Relaxed structures from a DFT study of the aqueous oxidation of the Si-H bond of Si(GeH3)(SiH3)2-H (a cluster model of SiGe) by HO2⁻; 3 further explicit waters

They can include metastable forms and fragments. Learned potentials proposed many of the starting structures.

The reactants' complex (1 Ge, 17 H, 5 O and 3 Si atoms, charge -1, singlet), relaxed in B3LYP-D4 in a continuum of water:
26
pbc="F F F"
Si 1.121 1.065 2.394
Si -0.534 -0.552 2.063
Si 0.388 -2.518 1.194
Ge -2.3 0.292 0.686
H -1.162 -0.856 3.388
O 0.801 -0.042 -0.502
O 2.231 -0.075 -0.816
O 0.149 2.349 -1.265
O -0.134 -1.254 -2.611
O -0.864 1.25 -3.627
H 0.808 2.338 1.697
H 2.453 0.589 1.929
H 1.277 1.388 3.842
H 0.196 -3.646 2.155
H 1.853 -2.395 0.981
H -0.26 -2.934 -0.074
H -3.674 -0.173 1.223
H -2.191 -0.18 -0.775
H -2.311 1.838 0.681
H 2.639 -0.132 0.065
H -0.558 2.646 -0.675
H 0.401 1.421 -0.919
H 0.235 -0.823 -1.766
H 0.63 -1.665 -3.041
H -0.638 0.321 -3.392
H -0.557 1.748 -2.835

The products' complex (1 Ge, 17 H, 5 O and 3 Si atoms, charge -1, singlet), relaxed in B3LYP-D4 in a continuum of water:
26
pbc="F F F"
Si 1.431 -0.697 -2.402
Si -0.126 -0.752 -0.631
Si -2.132 -1.627 -1.511
Ge 0.699 -2.399 0.924
H 0.822 1.819 -0.162
O -0.321 0.797 2.719
O -0.327 0.693 0.077
O 1.98 2.405 2.534
O -2.634 1.946 -0.298
O 1.571 2.486 -0.247
H 2.803 -0.354 -1.933
H 1.509 -2.027 -3.072
H 1.056 0.304 -3.441
H -1.914 -2.999 -2.052
H -2.678 -0.794 -2.621
H -3.193 -1.721 -0.468
H 2.11 -2.041 1.452
H -0.215 -2.528 2.168
H 0.801 -3.809 0.293
H -0.351 0.721 1.716
H 1.209 1.826 2.725
H 1.924 2.526 1.56
H -3.235 1.574 0.364
H -1.767 1.467 -0.148
H -0.177 -0.109 3.032
H 1.154 3.295 -0.577

An intermediate (1 Ge, 17 H, 5 O and 3 Si atoms, charge -1, singlet), relaxed in B3LYP-D4 in a continuum of water:
26
pbc="F F F"
Si 0.527 2.159 0.998
Si 0.33 -0.143 1.347
Si -1.843 -1.019 1.412
Ge -0.023 0.462 3.926
H 1.518 -0.888 1.854
O 0.545 -0.724 -0.373
O 1.891 -0.438 -0.861
O -0.5 -2.354 -2.233
O -0.575 -0.423 -4.162
O 1.309 1.155 -2.967
H -0.723 2.83 1.457
H 0.739 2.587 -0.418
H 1.645 2.748 1.79
H -2.767 0.044 1.898
H -1.922 -2.146 2.385
H -2.406 -1.526 0.127
H -1.133 1.44 4.469
H 1.261 1.089 4.595
H -0.25 -0.777 4.876
H 1.701 0.173 -1.624
H 0.161 -3.041 -2.408
H -0.119 -1.808 -1.494
H -0.273 -0.788 -5.007
H -0.56 -1.186 -3.527
H 0.61 0.639 -3.446
H 0.854 1.935 -2.615
